Relaxed structures from a DFT study of the etch step (*Si)2(*SiI)SiI + I(g) → (*Si)2SiI2 + *SiI• (I• breaking the Si-Si dimer bond) on Si(100)-(2×1), with one I on each dimer atom

They can include metastable forms and reference structures, such as a clean host or a free molecule. Learned potentials proposed many of the starting structures, and made any amorphous part.

A slab (H16I9Si56, net moment 1 μB), relaxed in r2SCAN+rVV10 with the first 32 atoms held:
81
Lattice="10.8715 0 0 0 10.8715 0 0 0 27.5" pbc="T T F"
H 0.806 0.806 6.005
H 6.239 0.804 6
H 1.912 1.912 6.005
H 7.35 1.914 6
H 3.524 3.524 6.005
H 8.957 3.522 6
H 4.63 4.63 6.005
H 10.068 4.632 6
H 0.804 6.239 6
H 6.242 6.242 6.005
H 7.348 7.348 6.005
H 1.914 7.35 6
H 3.522 8.957 6
H 8.959 8.959 6.005
H 4.632 10.068 6
H 10.066 10.066 6.005
Si 0 0 6.928
Si 5.436 0 6.928
Si 2.718 2.718 6.928
Si 8.154 2.718 6.928
Si 0 5.436 6.928
Si 5.436 5.436 6.928
Si 2.718 8.154 6.928
Si 8.154 8.154 6.928
Si 4.077 1.359 8.287
Si 9.513 1.359 8.287
Si 1.359 4.077 8.287
Si 6.795 4.077 8.287
Si 4.077 6.795 8.287
Si 9.513 6.795 8.287
Si 1.359 9.513 8.287
Si 6.795 9.513 8.287
Si 8.131 0.022 9.633
Si 8.175 5.415 9.634
Si 2.696 5.459 9.633
Si 2.741 10.848 9.634
Si 5.459 2.694 9.653
Si 10.848 2.741 9.651
Si 0.023 8.131 9.654
Si 5.413 8.176 9.653
Si 1.366 1.35 10.917
Si 4.07 4.088 10.917
Si 6.803 6.787 10.922
Si 9.501 9.521 10.92
Si 6.805 1.343 11.082
Si 9.501 4.088 11.079
Si 1.374 6.785 11.082
Si 4.066 9.523 11.083
Si -0.001 0.001 12.239
Si 2.721 2.716 12.233
Si 5.434 5.436 12.24
Si 8.153 8.154 12.243
Si 8.151 2.717 12.475
Si -0.001 5.438 12.477
Si 2.722 8.155 12.485
Si 5.438 10.865 12.486
Si 9.598 1.315 13.723
Si 4.039 1.46 13.72
Si 1.412 3.991 13.714
Si 6.698 4.114 13.718
Si 4.179 6.755 13.731
Si 9.473 6.89 13.722
Si 6.837 9.41 13.735
Si 1.257 9.553 13.723
Si 2.276 0.445 14.855
Si 3.176 4.986 14.865
Si 7.718 5.867 14.859
Si 8.606 10.417 14.87
Si 0.569 2.158 14.963
Si 4.874 3.284 14.997
Si 6.017 7.569 15.004
Si 10.307 8.715 15.002
I 8.644 4.968 16.94
I 3.219 10.369 16.907
I 7.727 0.437 16.969
I 2.248 5.802 16.97
I 5.084 3.068 17.435
I 5.808 7.745 17.449
I 10.529 8.497 17.438
I 0.435 2.245 17.474
I 10.85 4.136 19.948

A slab (H16I9Si56, net moment 1 μB), relaxed in r2SCAN+rVV10 with the first 32 atoms held:
81
Lattice="10.8715 0 0 0 10.8715 0 0 0 27.5" pbc="T T F"
H 0.806 0.806 6.005
H 6.239 0.804 6
H 1.912 1.912 6.005
H 7.35 1.914 6
H 3.524 3.524 6.005
H 8.957 3.522 6
H 4.63 4.63 6.005
H 10.068 4.632 6
H 0.804 6.239 6
H 6.242 6.242 6.005
H 7.348 7.348 6.005
H 1.914 7.35 6
H 3.522 8.957 6
H 8.959 8.959 6.005
H 4.632 10.068 6
H 10.066 10.066 6.005
Si 0 0 6.928
Si 5.436 0 6.928
Si 2.718 2.718 6.928
Si 8.154 2.718 6.928
Si 0 5.436 6.928
Si 5.436 5.436 6.928
Si 2.718 8.154 6.928
Si 8.154 8.154 6.928
Si 4.077 1.359 8.287
Si 9.513 1.359 8.287
Si 1.359 4.077 8.287
Si 6.795 4.077 8.287
Si 4.077 6.795 8.287
Si 9.513 6.795 8.287
Si 1.359 9.513 8.287
Si 6.795 9.513 8.287
Si 8.133 0.021 9.635
Si 8.176 5.414 9.633
Si 2.695 5.459 9.634
Si 2.74 10.849 9.633
Si 5.459 2.694 9.651
Si 10.848 2.742 9.653
Si 0.023 8.131 9.653
Si 5.412 8.176 9.654
Si 1.366 1.348 10.917
Si 4.07 4.086 10.918
Si 6.806 6.787 10.92
Si 9.505 9.52 10.922
Si 6.806 1.347 11.079
Si 9.502 4.092 11.081
Si 1.37 6.784 11.082
Si 4.062 9.523 11.082
Si 0.002 0 12.241
Si 2.715 2.719 12.232
Si 5.437 5.435 12.238
Si 8.154 8.153 12.243
Si 8.156 2.718 12.476
Si 10.87 5.442 12.485
Si 2.714 8.153 12.484
Si 5.437 10.869 12.477
Si 9.609 1.321 13.719
Si 4.023 1.444 13.714
Si 1.398 3.976 13.719
Si 6.708 4.12 13.723
Si 4.178 6.754 13.722
Si 9.47 6.896 13.735
Si 6.835 9.418 13.723
Si 1.258 9.552 13.732
Si 2.261 0.449 14.866
Si 3.161 4.991 14.854
Si 7.701 5.89 14.871
Si 8.59 10.44 14.862
Si 0.562 2.152 14.997
Si 4.867 3.277 14.962
Si 6 7.592 15.001
Si 10.291 8.737 15.004
I 7.666 0.456 16.948
I 2.217 5.933 16.909
I 8.582 5.001 16.971
I 3.191 10.512 16.973
I 0.349 2.367 17.435
I 5.774 7.806 17.437
I 10.506 8.561 17.448
I 5.008 3.194 17.472
I 5.505 1.298 19.932

A slab (H16I9Si56, net moment 1 μB), relaxed in r2SCAN+rVV10 with the first 32 atoms held:
81
Lattice="10.8715 0 0 0 10.8715 0 0 0 27.5" pbc="T T F"
H 0.806 0.806 6.005
H 6.239 0.804 6
H 1.912 1.912 6.005
H 7.35 1.914 6
H 3.524 3.524 6.005
H 8.957 3.522 6
H 4.63 4.63 6.005
H 10.068 4.632 6
H 0.804 6.239 6
H 6.242 6.242 6.005
H 7.348 7.348 6.005
H 1.914 7.35 6
H 3.522 8.957 6
H 8.959 8.959 6.005
H 4.632 10.068 6
H 10.066 10.066 6.005
Si 0 0 6.928
Si 5.436 0 6.928
Si 2.718 2.718 6.928
Si 8.154 2.718 6.928
Si 0 5.436 6.928
Si 5.436 5.436 6.928
Si 2.718 8.154 6.928
Si 8.154 8.154 6.928
Si 4.077 1.359 8.287
Si 9.513 1.359 8.287
Si 1.359 4.077 8.287
Si 6.795 4.077 8.287
Si 4.077 6.795 8.287
Si 9.513 6.795 8.287
Si 1.359 9.513 8.287
Si 6.795 9.513 8.287
Si 5.457 2.696 9.635
Si 10.85 2.739 9.633
Si 0.022 8.132 9.634
Si 5.413 8.176 9.632
Si 8.129 0.025 9.652
Si 8.177 5.412 9.653
Si 2.696 5.458 9.653
Si 2.741 10.848 9.654
Si 1.355 1.371 10.921
Si 4.086 4.069 10.922
Si 6.784 6.803 10.917
Si 9.522 9.508 10.917
Si 6.782 1.37 11.082
Si 9.526 4.063 11.08
Si 1.347 6.805 11.08
Si 4.089 9.499 11.082
Si 10.869 0.007 12.238
Si 2.721 2.72 12.246
Si 5.436 5.437 12.242
Si 8.149 8.16 12.232
Si 5.434 -0.001 12.481
Si 8.154 2.718 12.479
Si 0.005 5.43 12.479
Si 2.72 8.148 12.48
Si 9.555 1.268 13.728
Si 3.978 1.394 13.729
Si 1.458 4.033 13.735
Si 6.753 4.17 13.723
Si 4.117 6.693 13.731
Si 9.401 6.822 13.704
Si 6.886 9.468 13.725
Si 1.324 9.612 13.717
Si 10.393 8.613 14.805
Si 0.448 2.268 14.873
Si 4.995 3.157 14.864
Si 5.884 7.7 14.864
Si 2.148 0.567 15.007
Si 3.294 4.858 15.008
Si 7.584 6.001 14.994
Si 8.711 10.313 14.997
I 0.605 7.687 16.843
I 5.942 2.279 16.944
I 10.437 3.162 16.968
I 5.001 8.596 16.961
I 2.37 0.366 17.445
I 7.899 5.879 17.423
I 8.574 10.452 17.447
I 3.097 5.058 17.452
I 10.764 7.381 19.906

A slab (H16I9Si56, net moment 1 μB), relaxed in r2SCAN+rVV10 with the first 32 atoms held:
81
Lattice="10.8715 0 0 0 10.8715 0 0 0 27.5" pbc="T T F"
H 0.806 0.806 6.006
H 6.239 0.804 6
H 1.912 1.912 6.006
H 7.35 1.914 6
H 3.524 3.524 6.006
H 8.957 3.522 6
H 4.63 4.63 6.006
H 10.068 4.632 6
H 0.804 6.239 6
H 6.242 6.242 6.006
H 7.348 7.348 6.006
H 1.914 7.35 6
H 3.522 8.957 6
H 8.959 8.959 6.006
H 4.632 10.068 6
H 10.066 10.066 6.006
Si 0 0 6.928
Si 5.436 0 6.928
Si 2.718 2.718 6.928
Si 8.154 2.718 6.928
Si 0 5.436 6.928
Si 5.436 5.436 6.928
Si 2.718 8.154 6.928
Si 8.154 8.154 6.928
Si 4.077 1.359 8.287
Si 9.513 1.359 8.287
Si 1.359 4.077 8.287
Si 6.795 4.077 8.287
Si 4.077 6.795 8.287
Si 9.513 6.795 8.287
Si 1.359 9.513 8.287
Si 6.795 9.513 8.287
Si 5.464 2.689 9.639
Si 10.853 2.731 9.625
Si 8.175 5.425 9.641
Si 2.686 5.47 9.639
Si 5.41 8.17 9.635
Si 8.137 0.011 9.657
Si 0.018 8.144 9.655
Si 2.74 10.855 9.655
Si 1.342 1.365 10.931
Si 4.076 4.084 10.889
Si 6.8 6.814 10.924
Si 9.526 4.071 11.041
Si 9.518 9.514 10.968
Si 6.784 1.339 11.084
Si 1.368 6.819 11.089
Si 4.075 9.493 11.077
Si 2.699 2.765 12.211
Si 5.443 5.424 12.204
Si 8.135 8.164 12.296
Si 0.021 10.87 12.301
Si 8.181 2.708 12.426
Si 10.857 5.448 12.441
Si 2.725 8.164 12.524
Si 5.42 10.837 12.484
Si 3.915 1.381 13.631
Si 6.741 4.114 13.63
Si 9.585 1.333 13.737
Si 1.429 4.07 13.7
Si 4.243 6.742 13.715
Si 9.421 6.808 13.737
Si 1.27 9.549 13.842
Si 6.878 9.491 13.818
Si 5.127 2.923 14.806
Si 0.499 2.317 14.922
Si 7.618 5.843 14.939
Si 2.144 0.553 14.985
Si 2.855 5.442 15.044
Si 6.025 7.649 14.998
Si 10.266 8.604 14.971
Si 8.728 10.422 14.998
I 6.008 1.299 16.411
I 2.324 7.474 16.364
I 3.848 4.285 17.025
I 0.186 3.45 17.086
I 7.634 4.816 17.186
I 9.889 7.684 17.265
I 2.482 0.119 17.395
I 9.115 0.265 17.366
I 5.795 8.317 17.359

A slab (H16I9Si56), relaxed in r2SCAN+rVV10 with the first 32 atoms held:
81
Lattice="10.8715 0 0 0 10.8715 0 0 0 27.5" pbc="T T F"
H 0.806 0.806 6.005
H 6.239 0.804 6
H 1.912 1.912 6.005
H 7.35 1.914 6
H 3.524 3.524 6.005
H 8.957 3.522 6
H 4.63 4.63 6.005
H 10.068 4.632 6
H 0.804 6.239 6
H 6.242 6.242 6.005
H 7.348 7.348 6.005
H 1.914 7.35 6
H 3.522 8.957 6
H 8.959 8.959 6.005
H 4.632 10.068 6
H 10.066 10.066 6.005
Si 0 0 6.928
Si 5.436 0 6.928
Si 2.718 2.718 6.928
Si 8.154 2.718 6.928
Si 0 5.436 6.928
Si 5.436 5.436 6.928
Si 2.718 8.154 6.928
Si 8.154 8.154 6.928
Si 4.077 1.359 8.287
Si 9.513 1.359 8.287
Si 1.359 4.077 8.287
Si 6.795 4.077 8.287
Si 4.077 6.795 8.287
Si 9.513 6.795 8.287
Si 1.359 9.513 8.287
Si 6.795 9.513 8.287
Si 5.468 2.684 9.635
Si 10.858 2.726 9.626
Si 8.168 5.427 9.626
Si 2.686 5.47 9.635
Si 5.413 8.166 9.639
Si 2.741 10.858 9.638
Si 8.138 0.008 9.653
Si 0.015 8.146 9.653
Si 1.353 1.352 10.933
Si 4.077 4.077 10.883
Si 6.802 6.8 10.935
Si 9.513 4.077 11.022
Si 9.512 9.513 10.977
Si 6.784 1.332 11.086
Si 1.369 6.821 11.086
Si 4.077 9.512 11.067
Si 2.716 2.748 12.214
Si 5.439 5.403 12.215
Si 0.025 0.001 12.307
Si 8.129 8.152 12.309
Si 8.191 2.699 12.413
Si 10.836 5.455 12.415
Si 2.72 8.192 12.499
Si 5.433 10.833 12.5
Si 1.374 4.036 13.64
Si 6.782 4.115 13.642
Si 9.597 1.345 13.74
Si 3.904 1.357 13.665
Si 4.25 6.796 13.662
Si 9.429 6.808 13.744
Si 6.881 9.475 13.841
Si 1.271 9.55 13.839
Si 2.792 5.475 14.845
Si 5.367 2.671 14.852
Si 2.13 0.529 15.016
Si 0.51 2.316 14.958
Si 7.646 5.835 14.96
Si 6.023 7.621 15.016
Si 10.275 8.598 14.994
Si 8.749 10.428 14.989
I 5.925 0.986 16.529
I 2.199 7.146 16.522
I 4.082 4.08 16.563
I 0.412 3.484 17.155
I 7.75 4.66 17.155
I 9.229 0.407 17.308
I 9.777 7.765 17.32
I 5.718 8.161 17.416
I 2.414 10.847 17.416
